Relaxed structures from a DFT study of an adlayer of Cp on Sc/Si-terminated ScSi(010) (axes c < a < b)

They can include metastable forms and reference structures, such as a clean host or a free molecule. Learned potentials proposed many of the starting structures, and made any amorphous part.

A slab (C15H15Sc44Si44), relaxed in rev-vdW-DF2 with the first 44 atoms held:
118
Lattice="13.552 0 0 -4.034 11.804 0 0 0 27.5" pbc="T T F"
Sc 0.741 0.536 6
Sc 8.998 1.61 6
Sc 3.703 2.683 6
Sc 11.96 3.756 6
Sc 6.666 4.829 6
Sc 1.371 5.902 6
Sc 9.628 6.975 6
Sc 4.334 8.048 6
Sc -0.961 9.121 6
Sc 7.296 10.194 6
Sc 2.001 11.267 6
Si 3.388 0 6.562
Si 11.645 1.073 6.562
Si 6.35 2.146 6.562
Si 1.056 3.219 6.562
Si 9.313 4.292 6.562
Si 4.018 5.365 6.562
Si -1.276 6.439 6.562
Si 6.981 7.512 6.562
Si 1.686 8.585 6.562
Si 9.943 9.658 6.562
Si 4.649 10.731 6.562
Si 10.164 0 8.182
Si 4.869 1.073 8.182
Si -0.425 2.146 8.182
Si 7.832 3.219 8.182
Si 2.537 4.292 8.182
Si 10.794 5.365 8.182
Si 5.5 6.439 8.182
Si 0.205 7.512 8.182
Si 8.462 8.585 8.182
Si 3.167 9.658 8.182
Si -2.127 10.731 8.182
Sc 7.517 0.536 8.744
Sc 2.222 1.61 8.744
Sc 10.479 2.683 8.744
Sc 5.184 3.756 8.744
Sc -0.11 4.829 8.744
Sc 8.147 5.902 8.744
Sc 2.852 6.975 8.744
Sc -2.442 8.048 8.744
Sc 5.815 9.121 8.744
Sc 0.52 10.194 8.744
Sc 8.777 11.267 8.744
Sc 2.54 4.293 10.93
Sc 10.791 5.371 10.92
Sc 0.207 7.514 10.934
Sc 3.173 9.657 10.922
Sc -2.129 10.733 10.929
Sc 10.17 0.006 10.95
Sc 4.877 1.077 10.954
Sc -0.432 2.147 10.952
Sc 7.823 3.217 10.953
Sc 5.508 6.441 10.956
Sc 8.459 8.588 10.956
Si 7.525 0.546 11.521
Si 2.222 1.612 11.475
Si 10.469 2.675 11.516
Si 5.193 3.754 11.52
Si -0.11 4.829 11.477
Si 8.135 5.903 11.525
Si 2.863 6.976 11.49
Si -2.449 8.051 11.487
Si 5.831 9.126 11.527
Si 0.525 10.198 11.48
Si 8.768 11.276 11.513
Si 0.766 0.524 13.112
Si 9 1.611 13.14
Si 3.674 2.701 13.121
Si 11.95 3.788 13.094
Si 6.663 4.814 13.132
Si 9.637 6.972 13.133
Si 4.332 8.055 13.133
Si 7.3 10.226 13.127
Si 2.013 11.242 13.105
Si 1.374 5.891 13.163
Si -0.96 9.132 13.162
Sc -1.278 6.442 13.55
Sc 3.405 0.011 13.578
Sc 1.027 3.203 13.59
Sc 9.31 4.293 13.579
Sc 4.022 5.377 13.59
Sc 1.696 8.584 13.553
Sc 9.942 9.657 13.584
Sc 4.652 10.729 13.586
Sc 11.694 1.141 13.972
Sc 6.295 2.097 13.965
Sc 6.995 7.523 13.958
C -0.513 1.792 16.042
H 0.509 2.186 16.036
H 11.772 3.629 16.145
C 6.189 8.456 16.147
H 1.393 11.551 16.143
C 12.703 0.414 16.161
C 5.755 0.784 16.153
C 7.103 1.217 16.2
H 3.835 1.937 16.175
C 4.923 1.929 16.169
C 11.843 2.546 16.162
C 5.751 3.077 16.231
C 7.125 6.36 16.229
H 4.893 6.638 16.231
C 5.895 7.067 16.171
C 8.174 7.307 16.237
C 7.6 8.601 16.184
H 5.45 9.255 16.175
H 8.14 9.543 16.23
H 9.387 11.402 16.191
C 11.299 0.324 16.324
H 7.98 0.574 16.254
C 10.77 1.643 16.317
C 7.102 2.636 16.257
H 5.408 4.105 16.314
H 7.239 5.285 16.288
H 9.236 7.083 16.285
H 9.727 1.909 16.447
H 7.98 3.269 16.384
H 6.697 11.216 16.486

A slab (C20H20Sc44Si44), relaxed in rev-vdW-DF2 with the first 44 atoms held:
128
Lattice="13.552 0 0 -4.034 11.804 0 0 0 27.5" pbc="T T F"
Sc 0.741 0.536 6
Sc 8.998 1.61 6
Sc 3.703 2.683 6
Sc 11.96 3.756 6
Sc 6.666 4.829 6
Sc 1.371 5.902 6
Sc 9.628 6.975 6
Sc 4.334 8.048 6
Sc -0.961 9.121 6
Sc 7.296 10.194 6
Sc 2.001 11.267 6
Si 3.388 0 6.562
Si 11.645 1.073 6.562
Si 6.35 2.146 6.562
Si 1.056 3.219 6.562
Si 9.313 4.292 6.562
Si 4.018 5.365 6.562
Si -1.276 6.439 6.562
Si 6.981 7.512 6.562
Si 1.686 8.585 6.562
Si 9.943 9.658 6.562
Si 4.649 10.731 6.562
Si 10.164 0 8.182
Si 4.869 1.073 8.182
Si -0.425 2.146 8.182
Si 7.832 3.219 8.182
Si 2.537 4.292 8.182
Si 10.794 5.365 8.182
Si 5.5 6.439 8.182
Si 0.205 7.512 8.182
Si 8.462 8.585 8.182
Si 3.167 9.658 8.182
Si -2.127 10.731 8.182
Sc 7.517 0.536 8.744
Sc 2.222 1.61 8.744
Sc 10.479 2.683 8.744
Sc 5.184 3.756 8.744
Sc -0.11 4.829 8.744
Sc 8.147 5.902 8.744
Sc 2.852 6.975 8.744
Sc -2.442 8.048 8.744
Sc 5.815 9.121 8.744
Sc 0.52 10.194 8.744
Sc 8.777 11.267 8.744
Sc 4.884 1.079 10.949
Sc 2.538 4.293 10.918
Sc 0.193 7.508 10.949
Sc 3.172 9.66 10.918
Sc -2.131 10.73 10.916
Sc 10.173 0.007 10.954
Sc -0.431 2.15 10.953
Sc 7.83 3.213 10.953
Sc 10.798 5.374 10.951
Sc 5.508 6.438 10.953
Sc 8.455 8.58 10.954
Si 7.529 0.547 11.521
Si 2.226 1.614 11.469
Si 10.483 2.686 11.53
Si 5.199 3.753 11.511
Si -0.124 4.834 11.509
Si 8.145 5.901 11.53
Si 2.85 6.973 11.47
Si -2.453 8.04 11.519
Si 5.823 9.121 11.516
Si 0.521 10.196 11.462
Si 8.77 11.27 11.514
Si 0.774 0.527 13.108
Si 9.008 1.61 13.144
Si 3.685 2.699 13.107
Si 11.957 3.79 13.122
Si 6.67 4.803 13.123
Si 1.39 5.886 13.106
Si 9.624 6.976 13.142
Si 4.302 8.058 13.113
Si -0.969 9.165 13.095
Si 7.297 10.199 13.119
Si 2.01 11.227 13.101
Sc 3.415 0.021 13.575
Sc 1.054 3.213 13.576
Sc 9.313 4.294 13.607
Sc 4.02 5.372 13.575
Sc 1.658 8.564 13.578
Sc 9.939 9.663 13.581
Sc 4.654 10.728 13.581
Sc 11.711 1.093 13.964
Sc 6.314 2.082 13.967
Sc -1.233 6.513 13.971
Sc 6.926 7.502 13.962
H 3.979 1.039 16.048
C 0.097 7.191 16.036
H 1.108 7.612 16.031
C 4.995 1.445 16.05
H -1.219 8.993 16.148
C 10.834 0.554 16.238
C 6.201 0.706 16.169
H 0.606 0.88 16.177
C 13.078 1.006 16.177
C 10.993 1.964 16.206
C 12.385 2.239 16.162
C 5.315 2.827 16.152
H -0.713 3.224 16.185
H 4.586 3.634 16.177
H 0.541 5.008 16.181
H 5.832 5.399 16.221
C -0.201 5.804 16.157
C 6.285 6.383 16.182
C 7.676 6.657 16.204
C 5.592 7.617 16.189
H 4.513 7.742 16.199
C -1.119 7.912 16.163
C 7.837 8.068 16.216
C 6.545 8.658 16.204
H 2.25 11.427 16.163
C 8.092 11.768 16.216
C 7.263 1.624 16.31
H 10.191 2.697 16.274
C 6.719 2.935 16.306
C -1.6 5.676 16.325
H 8.479 5.925 16.271
C -2.164 6.979 16.323
H 8.782 8.6 16.315
H 6.33 9.72 16.255
H 8.309 10.707 16.281
H 9.891 0.022 16.355
H 8.31 1.377 16.438
H 7.281 3.854 16.456
H 11.404 4.752 16.49
H 10.338 7.211 16.461

A slab (C20H20Sc44Si44), relaxed in rev-vdW-DF2 with the first 44 atoms held:
128
Lattice="13.552 0 0 -4.034 11.804 0 0 0 27.5" pbc="T T F"
Sc 0.741 0.536 6
Sc 8.998 1.61 6
Sc 3.703 2.683 6
Sc 11.96 3.756 6
Sc 6.666 4.829 6
Sc 1.371 5.902 6
Sc 9.628 6.975 6
Sc 4.334 8.048 6
Sc -0.961 9.121 6
Sc 7.296 10.194 6
Sc 2.001 11.267 6
Si 3.388 0 6.562
Si 11.645 1.073 6.562
Si 6.35 2.146 6.562
Si 1.056 3.219 6.562
Si 9.313 4.292 6.562
Si 4.018 5.365 6.562
Si -1.276 6.439 6.562
Si 6.981 7.512 6.562
Si 1.686 8.585 6.562
Si 9.943 9.658 6.562
Si 4.649 10.731 6.562
Si 10.164 0 8.182
Si 4.869 1.073 8.182
Si -0.425 2.146 8.182
Si 7.832 3.219 8.182
Si 2.537 4.292 8.182
Si 10.794 5.365 8.182
Si 5.5 6.439 8.182
Si 0.205 7.512 8.182
Si 8.462 8.585 8.182
Si 3.167 9.658 8.182
Si -2.127 10.731 8.182
Sc 7.517 0.536 8.744
Sc 2.222 1.61 8.744
Sc 10.479 2.683 8.744
Sc 5.184 3.756 8.744
Sc -0.11 4.829 8.744
Sc 8.147 5.902 8.744
Sc 2.852 6.975 8.744
Sc -2.442 8.048 8.744
Sc 5.815 9.121 8.744
Sc 0.52 10.194 8.744
Sc 8.777 11.267 8.744
Sc 4.885 1.079 10.949
Sc 2.537 4.292 10.921
Sc 0.188 7.506 10.949
Sc 3.17 9.66 10.915
Sc -2.131 10.729 10.915
Sc 10.174 0.007 10.953
Sc -0.43 2.148 10.953
Sc 7.83 3.212 10.953
Sc 10.796 5.373 10.953
Sc 5.504 6.436 10.953
Sc 8.452 8.578 10.953
Si 7.531 0.546 11.522
Si 2.23 1.613 11.469
Si 10.484 2.684 11.529
Si 5.199 3.752 11.512
Si -0.125 4.832 11.512
Si 8.142 5.901 11.529
Si 2.844 6.972 11.468
Si -2.457 8.038 11.522
Si 5.822 9.121 11.514
Si 0.52 10.194 11.461
Si 8.77 11.268 11.514
Si 0.779 0.524 13.102
Si 9.014 1.607 13.145
Si 3.687 2.698 13.112
Si 11.956 3.784 13.123
Si 6.67 4.8 13.123
Si 1.386 5.887 13.112
Si 9.611 6.978 13.146
Si 4.294 8.061 13.102
Si -0.97 9.163 13.096
Si 7.296 10.194 13.121
Si 2.01 11.226 13.096
Sc 3.419 0.019 13.576
Sc 1.053 3.209 13.579
Sc 9.313 4.292 13.607
Sc 4.02 5.376 13.579
Sc 1.654 8.566 13.576
Sc 9.94 9.663 13.58
Sc 4.652 10.726 13.579
Sc 11.724 1.083 13.964
Sc 6.323 2.08 13.969
Sc -1.249 6.505 13.969
Sc 6.901 7.502 13.964
H 4.091 0.83 16.047
C 5.066 1.33 16.041
C 0.008 7.253 16.042
H 0.984 7.75 16.047
H -1.428 8.963 16.141
H 2.472 11.427 16.14
C 10.854 0.573 16.248
C 6.333 0.696 16.155
H 0.635 0.777 16.163
C 13.113 0.942 16.172
C 11.065 1.976 16.21
C 12.467 2.2 16.154
C 5.265 2.733 16.166
H -0.594 3.169 16.179
H 4.47 3.476 16.191
H 0.6 5.106 16.191
H 5.665 5.415 16.178
C -0.193 5.85 16.166
C 6.156 6.385 16.154
C 7.558 6.61 16.211
C 5.508 7.643 16.17
H 4.434 7.806 16.161
C -1.257 7.889 16.155
C 7.767 8.013 16.249
C 6.497 8.649 16.218
C 8.09 11.741 16.219
C 7.309 1.702 16.313
H 10.292 2.739 16.283
C 6.653 2.96 16.323
C -1.582 5.627 16.323
H 8.331 5.848 16.285
C -2.235 6.886 16.313
H 6.317 9.717 16.28
H 8.269 10.672 16.281
H 9.892 0.077 16.369
H 8.374 1.545 16.439
H 10.252 7.045 16.438
H 8.729 8.51 16.371
H 7.133 3.92 16.481
H 11.488 4.667 16.481

A slab (C20H20Sc44Si44), relaxed in rev-vdW-DF2 with the first 44 atoms held:
128
Lattice="13.552 0 0 -4.034 11.804 0 0 0 27.5" pbc="T T F"
Sc 0.741 0.536 6
Sc 8.998 1.61 6
Sc 3.703 2.683 6
Sc 11.96 3.756 6
Sc 6.666 4.829 6
Sc 1.371 5.902 6
Sc 9.628 6.975 6
Sc 4.334 8.048 6
Sc -0.961 9.121 6
Sc 7.296 10.194 6
Sc 2.001 11.267 6
Si 3.388 0 6.562
Si 11.645 1.073 6.562
Si 6.35 2.146 6.562
Si 1.056 3.219 6.562
Si 9.313 4.292 6.562
Si 4.018 5.365 6.562
Si -1.276 6.439 6.562
Si 6.981 7.512 6.562
Si 1.686 8.585 6.562
Si 9.943 9.658 6.562
Si 4.649 10.731 6.562
Si 10.164 0 8.182
Si 4.869 1.073 8.182
Si -0.425 2.146 8.182
Si 7.832 3.219 8.182
Si 2.537 4.292 8.182
Si 10.794 5.365 8.182
Si 5.5 6.439 8.182
Si 0.205 7.512 8.182
Si 8.462 8.585 8.182
Si 3.167 9.658 8.182
Si -2.127 10.731 8.182
Sc 7.517 0.536 8.744
Sc 2.222 1.61 8.744
Sc 10.479 2.683 8.744
Sc 5.184 3.756 8.744
Sc -0.11 4.829 8.744
Sc 8.147 5.902 8.744
Sc 2.852 6.975 8.744
Sc -2.442 8.048 8.744
Sc 5.815 9.121 8.744
Sc 0.52 10.194 8.744
Sc 8.777 11.267 8.744
Sc 4.873 1.077 10.948
Sc 7.823 3.21 10.949
Sc 2.538 4.292 10.914
Sc 10.805 5.374 10.948
Sc 0.203 7.508 10.948
Sc 3.176 9.657 10.92
Sc -2.135 10.732 10.919
Sc 10.166 0.005 10.957
Sc -0.44 2.148 10.955
Sc 5.516 6.437 10.956
Sc 8.461 8.58 10.956
Si 7.52 0.544 11.516
Si 2.213 1.61 11.471
Si 10.474 2.686 11.532
Si 5.195 3.752 11.506
Si -0.119 4.832 11.505
Si 8.154 5.899 11.532
Si 2.864 6.975 11.473
Si -2.443 8.041 11.514
Si 5.83 9.119 11.521
Si 0.521 10.194 11.461
Si 8.764 11.27 11.52
Si 0.757 0.532 13.122
Si 8.978 1.616 13.141
Si 3.671 2.706 13.097
Si 11.956 3.797 13.119
Si 6.671 4.789 13.12
Si 1.405 5.878 13.096
Si 9.653 6.968 13.138
Si 4.321 8.052 13.127
Si -0.966 9.165 13.093
Si 7.297 10.196 13.129
Si 2.007 11.224 13.094
Sc 3.405 0.021 13.574
Sc 1.041 3.21 13.581
Sc 9.314 4.293 13.601
Sc 4.032 5.373 13.58
Sc 1.671 8.563 13.576
Sc 9.947 9.662 13.586
Sc 4.646 10.726 13.586
Sc 11.651 1.105 13.962
Sc 6.254 2.068 13.972
Sc -1.177 6.519 13.973
Sc 6.985 7.482 13.96
C 5.553 0.711 16.103
C 12.845 1.695 16.103
H 3.684 1.941 16.106
C 4.771 1.888 16.13
H 0.289 2.144 16.13
C 0.314 6.707 16.126
H 1.401 6.656 16.099
C 5.809 6.926 16.119
C -0.472 7.882 16.1
H -0.109 8.909 16.06
H 1.151 11.49 16.066
C 12.582 0.299 16.159
C 6.917 1.083 16.21
C 11.602 2.376 16.183
H 11.466 3.451 16.194
H 7.157 5.144 16.203
C 7.039 6.221 16.187
H 4.806 6.494 16.154
C -1.835 7.506 16.213
C 6.099 8.317 16.161
C 7.507 8.464 16.239
H 5.354 9.11 16.198
H 9.309 11.325 16.192
C 11.18 0.126 16.256
H 7.758 0.396 16.285
C 10.579 1.41 16.269
C 6.973 2.498 16.316
C 5.644 2.998 16.252
C -0.556 5.595 16.252
C -1.886 6.091 16.321
H 9.139 6.941 16.328
C 8.082 7.168 16.255
H -2.677 8.191 16.292
H 8.048 9.401 16.335
H 9.519 1.617 16.355
H 5.34 4.035 16.361
H -0.249 4.559 16.363
H 6.624 10.984 16.362
H 7.872 3.088 16.494
H 10.772 5.498 16.505

A slab (C20H20Sc44Si44), relaxed in rev-vdW-DF2 with the first 44 atoms held:
128
Lattice="13.552 0 0 -4.034 11.804 0 0 0 27.5" pbc="T T F"
Sc 0.741 0.536 6
Sc 8.998 1.61 6
Sc 3.703 2.683 6
Sc 11.96 3.756 6
Sc 6.666 4.829 6
Sc 1.371 5.902 6
Sc 9.628 6.975 6
Sc 4.334 8.048 6
Sc -0.961 9.121 6
Sc 7.296 10.194 6
Sc 2.001 11.267 6
Si 3.388 0 6.562
Si 11.645 1.073 6.562
Si 6.35 2.146 6.562
Si 1.056 3.219 6.562
Si 9.313 4.292 6.562
Si 4.018 5.365 6.562
Si -1.276 6.439 6.562
Si 6.981 7.512 6.562
Si 1.686 8.585 6.562
Si 9.943 9.658 6.562
Si 4.649 10.731 6.562
Si 10.164 0 8.182
Si 4.869 1.073 8.182
Si -0.425 2.146 8.182
Si 7.832 3.219 8.182
Si 2.537 4.292 8.182
Si 10.794 5.365 8.182
Si 5.5 6.439 8.182
Si 0.205 7.512 8.182
Si 8.462 8.585 8.182
Si 3.167 9.658 8.182
Si -2.127 10.731 8.182
Sc 7.517 0.536 8.744
Sc 2.222 1.61 8.744
Sc 10.479 2.683 8.744
Sc 5.184 3.756 8.744
Sc -0.11 4.829 8.744
Sc 8.147 5.902 8.744
Sc 2.852 6.975 8.744
Sc -2.442 8.048 8.744
Sc 5.815 9.121 8.744
Sc 0.52 10.194 8.744
Sc 8.777 11.267 8.744
Sc 2.547 4.289 10.907
Sc 10.78 5.372 10.927
Sc 0.204 7.522 10.907
Sc 3.177 9.668 10.924
Sc -2.123 10.736 10.939
Sc 10.172 0.006 10.955
Sc 4.875 1.079 10.967
Sc -0.434 2.137 10.953
Sc 7.813 3.218 10.964
Sc 5.52 6.436 10.957
Sc 8.472 8.584 10.964
Si -0.13 4.818 11.441
Si 2.882 6.991 11.448
Si 7.519 0.543 11.533
Si 2.22 1.624 11.492
Si 10.47 2.678 11.516
Si 5.181 3.763 11.535
Si 8.136 5.904 11.55
Si -2.435 8.043 11.507
Si 5.836 9.122 11.514
Si 0.533 10.19 11.498
Si 8.776 11.278 11.527
Si 1.377 5.899 12.923
Si 0.767 0.56 13.135
Si 8.998 1.611 13.142
Si 3.67 2.715 13.131
Si 11.951 3.784 13.098
Si 6.633 4.818 13.148
Si 4.342 8.054 13.105
Si 7.302 10.207 13.13
Si 2.015 11.209 13.129
Si 9.672 6.965 13.159
Si -0.952 9.127 13.155
Sc 3.404 0.015 13.587
Sc 9.3 4.291 13.591
Sc -1.171 6.419 13.638
Sc 1.692 8.48 13.645
Sc 9.954 9.672 13.59
Sc 4.659 10.727 13.589
Sc 1.037 3.313 13.651
Sc 3.918 5.419 13.68
Sc 11.685 1.118 13.971
Sc 6.296 2.087 13.981
Sc 7.002 7.508 13.975
C 1.043 4.949 16.045
C 2.378 5.435 16.045
C 0.165 6.06 15.986
C 2.323 6.857 15.99
C 0.957 7.245 15.953
C 13.012 1.552 16.113
H 0.517 1.819 16.104
H 3.166 7.535 16.117
H 0.572 8.259 16.101
C 12.532 0.218 16.16
C 5.723 0.8 16.162
C 7.09 1.172 16.203
H 3.855 2.033 16.211
C 4.942 1.981 16.198
C 11.899 2.425 16.203
H 11.932 3.511 16.215
H 7.558 5.257 16.227
H -0.915 6.019 16.18
H 5.061 6.272 16.234
C 7.302 6.311 16.197
C 5.985 6.844 16.168
C 8.207 7.393 16.245
C 6.083 8.26 16.206
C 7.457 8.595 16.248
H 9.133 11.14 16.193
H 1.315 11.582 16.151
C 11.119 0.269 16.268
H 7.94 0.493 16.253
C 10.732 1.634 16.288
C 7.149 2.589 16.272
C 5.821 3.089 16.263
H 0.742 3.925 16.278
H 3.254 4.827 16.29
H 9.291 7.316 16.291
H 5.244 8.953 16.255
H 7.862 9.596 16.324
H 9.718 2 16.39
H 8.05 3.186 16.404
H 5.539 4.132 16.356
H 6.419 11.22 16.387

A slab (C25H25Sc44Si44), relaxed in rev-vdW-DF2 with the first 44 atoms held:
138
Lattice="13.552 0 0 -4.034 11.804 0 0 0 27.5" pbc="T T F"
Sc 0.741 0.536 6
Sc 8.998 1.61 6
Sc 3.703 2.683 6
Sc 11.96 3.756 6
Sc 6.666 4.829 6
Sc 1.371 5.902 6
Sc 9.628 6.975 6
Sc 4.334 8.048 6
Sc -0.961 9.121 6
Sc 7.296 10.194 6
Sc 2.001 11.267 6
Si 3.388 0 6.562
Si 11.645 1.073 6.562
Si 6.35 2.146 6.562
Si 1.056 3.219 6.562
Si 9.313 4.292 6.562
Si 4.018 5.365 6.562
Si -1.276 6.439 6.562
Si 6.981 7.512 6.562
Si 1.686 8.585 6.562
Si 9.943 9.658 6.562
Si 4.649 10.731 6.562
Si 10.164 0 8.182
Si 4.869 1.073 8.182
Si -0.425 2.146 8.182
Si 7.832 3.219 8.182
Si 2.537 4.292 8.182
Si 10.794 5.365 8.182
Si 5.5 6.439 8.182
Si 0.205 7.512 8.182
Si 8.462 8.585 8.182
Si 3.167 9.658 8.182
Si -2.127 10.731 8.182
Sc 7.517 0.536 8.744
Sc 2.222 1.61 8.744
Sc 10.479 2.683 8.744
Sc 5.184 3.756 8.744
Sc -0.11 4.829 8.744
Sc 8.147 5.902 8.744
Sc 2.852 6.975 8.744
Sc -2.442 8.048 8.744
Sc 5.815 9.121 8.744
Sc 0.52 10.194 8.744
Sc 8.777 11.267 8.744
Sc 4.851 1.077 10.906
Sc 7.84 3.221 10.939
Sc 0.186 7.496 10.924
Sc 3.161 9.646 10.896
Sc 6.146 11.795 10.923
Sc -0.41 2.138 10.963
Sc 2.537 4.288 10.98
Sc 10.785 5.358 10.959
Sc 5.494 6.43 10.953
Sc 8.442 8.573 10.979
Sc -2.15 10.731 10.958
Si 7.533 0.543 11.433
Si 0.487 10.174 11.44
Si 2.225 1.608 11.545
Si 10.485 2.684 11.51
Si 5.182 3.736 11.494
Si -0.103 4.821 11.532
Si 8.149 5.888 11.525
Si 2.831 6.976 11.505
Si -2.478 8.04 11.529
Si 5.804 9.126 11.513
Si 8.779 11.251 11.548
Si 1.989 11.269 12.906
Si 0.766 0.524 13.134
Si 9.004 1.572 13.079
Si 3.732 2.684 13.146
Si 11.96 3.752 13.116
Si 6.676 4.765 13.069
Si 4.29 8.076 13.089
Si -0.961 9.113 13.094
Si 1.365 5.942 13.155
Si 9.586 6.948 13.156
Si 7.256 10.191 13.174
Sc 11.655 1.074 13.597
Sc -1.296 6.439 13.595
Sc 1.678 8.691 13.648
Sc 4.542 10.745 13.637
Sc 6.363 2.027 13.665
Sc 4.054 5.428 13.74
Sc 6.871 7.478 13.73
Sc -0.548 11.76 13.682
Sc 1.069 3.223 13.982
Sc 9.295 4.209 14.001
Sc 9.957 9.645 13.978
H 6.447 5.371 15.666
C 5.765 6.178 15.877
C 2.355 10.188 15.929
C 0.975 10.515 15.946
C 4.892 0.128 15.973
C 6.21 0.673 15.975
C 3.095 11.397 15.955
H 2.784 9.194 16.052
H 0.167 9.799 16.081
C -2.496 10.326 16.138
H 4.174 11.483 16.132
H 3.999 0.707 16.227
H 6.453 1.703 16.248
H 8.958 1.739 16.15
C 1.478 2.095 16.222
C 0.132 2.536 16.214
C 9.113 2.812 16.181
H 11.328 2.978 16.167
C 2.309 3.234 16.222
C 10.363 3.462 16.183
C 0.134 3.956 16.217
C 1.478 4.387 16.219
H 1.797 5.423 16.24
C 4.386 6.016 16.168
C 6.112 7.52 16.172
H 7.129 7.913 16.229
H -1.678 8.243 16.187
C 9.655 8.52 16.248
C -2.541 8.908 16.169
C 9.724 10.806 16.213
H -1.596 10.931 16.196
H 13.454 0.039 16.265
H 1.804 1.066 16.284
H 12.815 1.892 16.328
H 3.394 3.201 16.253
C 8.106 3.802 16.262
H -0.738 4.599 16.268
C 10.138 4.861 16.275
H 3.9 5.048 16.29
C 8.74 5.068 16.331
H 9.306 7.499 16.307
C 8.86 9.696 16.274
H 7.036 3.636 16.373
H 10.894 5.637 16.392
H 7.779 9.758 16.355
H 8.23 6.004 16.515
C 3.906 7.245 16.694
C 4.959 8.169 16.686
H 4.917 9.198 17.038
H 2.901 7.411 17.083

A slab (C25H25Sc44Si44), relaxed in rev-vdW-DF2 with the first 44 atoms held:
138
Lattice="13.552 0 0 -4.034 11.804 0 0 0 27.5" pbc="T T F"
Sc 0.741 0.536 6
Sc 8.998 1.61 6
Sc 3.703 2.683 6
Sc 11.96 3.756 6
Sc 6.666 4.829 6
Sc 1.371 5.902 6
Sc 9.628 6.975 6
Sc 4.334 8.048 6
Sc -0.961 9.121 6
Sc 7.296 10.194 6
Sc 2.001 11.267 6
Si 3.388 0 6.562
Si 11.645 1.073 6.562
Si 6.35 2.146 6.562
Si 1.056 3.219 6.562
Si 9.313 4.292 6.562
Si 4.018 5.365 6.562
Si -1.276 6.439 6.562
Si 6.981 7.512 6.562
Si 1.686 8.585 6.562
Si 9.943 9.658 6.562
Si 4.649 10.731 6.562
Si 10.164 0 8.182
Si 4.869 1.073 8.182
Si -0.425 2.146 8.182
Si 7.832 3.219 8.182
Si 2.537 4.292 8.182
Si 10.794 5.365 8.182
Si 5.5 6.439 8.182
Si 0.205 7.512 8.182
Si 8.462 8.585 8.182
Si 3.167 9.658 8.182
Si -2.127 10.731 8.182
Sc 7.517 0.536 8.744
Sc 2.222 1.61 8.744
Sc 10.479 2.683 8.744
Sc 5.184 3.756 8.744
Sc -0.11 4.829 8.744
Sc 8.147 5.902 8.744
Sc 2.852 6.975 8.744
Sc -2.442 8.048 8.744
Sc 5.815 9.121 8.744
Sc 0.52 10.194 8.744
Sc 8.777 11.267 8.744
Sc 10.178 0.008 10.924
Sc 2.524 4.281 10.94
Sc 5.513 6.428 10.907
Sc 0.185 7.512 10.923
Sc 3.169 9.661 10.896
Sc 4.87 1.074 10.953
Sc -0.422 2.144 10.96
Sc 7.825 3.213 10.98
Sc 10.774 5.364 10.961
Sc 8.48 8.576 10.96
Sc -2.113 10.734 10.978
Si 2.831 6.96 11.435
Si 5.843 9.134 11.44
Si 7.532 0.525 11.503
Si 2.215 1.614 11.529
Si 10.466 2.682 11.53
Si 5.181 3.766 11.494
Si -0.121 4.819 11.51
Si 8.139 5.893 11.542
Si -2.449 8.055 11.548
Si 0.525 10.181 11.512
Si 8.806 11.266 11.528
Si 4.341 8.039 12.908
Si 3.689 2.738 13.074
Si 11.95 3.752 13.114
Si 6.633 4.817 13.142
Si 1.36 5.925 13.083
Si 9.598 6.967 13.133
Si 7.289 10.194 13.096
Si 2.039 11.23 13.088
Si 0.775 0.545 13.157
Si 8.998 1.557 13.15
Si -0.926 9.114 13.172
Sc 11.66 1.065 13.596
Sc -1.289 6.429 13.594
Sc 1.786 8.56 13.639
Sc 4.65 10.617 13.647
Sc 3.489 0.021 13.724
Sc 6.31 2.071 13.745
Sc 4.004 5.476 13.664
Sc 6.881 7.544 13.684
Sc 1.059 3.279 13.994
Sc 9.287 4.267 13.99
Sc 9.921 9.649 13.976
H 3.875 2.084 15.675
C 4.562 1.278 15.879
C 3.957 9.064 15.946
C 4.141 6.775 15.963
C 5.458 7.323 15.973
C 3.219 7.854 15.954
C 5.338 8.739 15.964
H -1.012 4.465 16.137
H 2.14 7.762 16.123
H 7.905 8.311 16.144
C 8.806 8.918 16.107
H 6.143 9.456 16.11
H 3.528 10.057 16.074
C 5.941 1.447 16.171
H 8.515 2.03 16.204
C 0.182 2.585 16.242
C 8.839 3.065 16.203
C 10.186 3.49 16.227
C -0.047 3.984 16.168
C 8.014 4.221 16.214
H 6.928 4.26 16.231
C 1.202 4.638 16.192
C 8.851 5.356 16.247
H 1.355 5.712 16.178
H 3.898 5.742 16.229
H 6.351 6.743 16.221
H 10.442 7.4 16.208
C 10.138 8.438 16.185
C 8.847 10.335 16.175
H 7.983 10.998 16.198
H -0.825 11.335 16.207
C 0.188 11.737 16.162
H -0.573 1.804 16.337
C 1.58 2.381 16.316
H 6.414 2.418 16.314
H 11.053 2.84 16.285
C 2.21 3.648 16.275
C 10.194 4.908 16.252
H 8.528 6.385 16.328
C -2.554 9.548 16.282
C -3.351 10.723 16.276
H 3.278 3.816 16.401
H 11.064 5.547 16.392
H -1.474 9.486 16.373
H -3.005 11.742 16.369
H 2.09 1.443 16.487
C 6.428 0.216 16.686
C 1.346 11.09 16.668
H 1.394 10.056 17.01
H 7.433 0.051 17.074
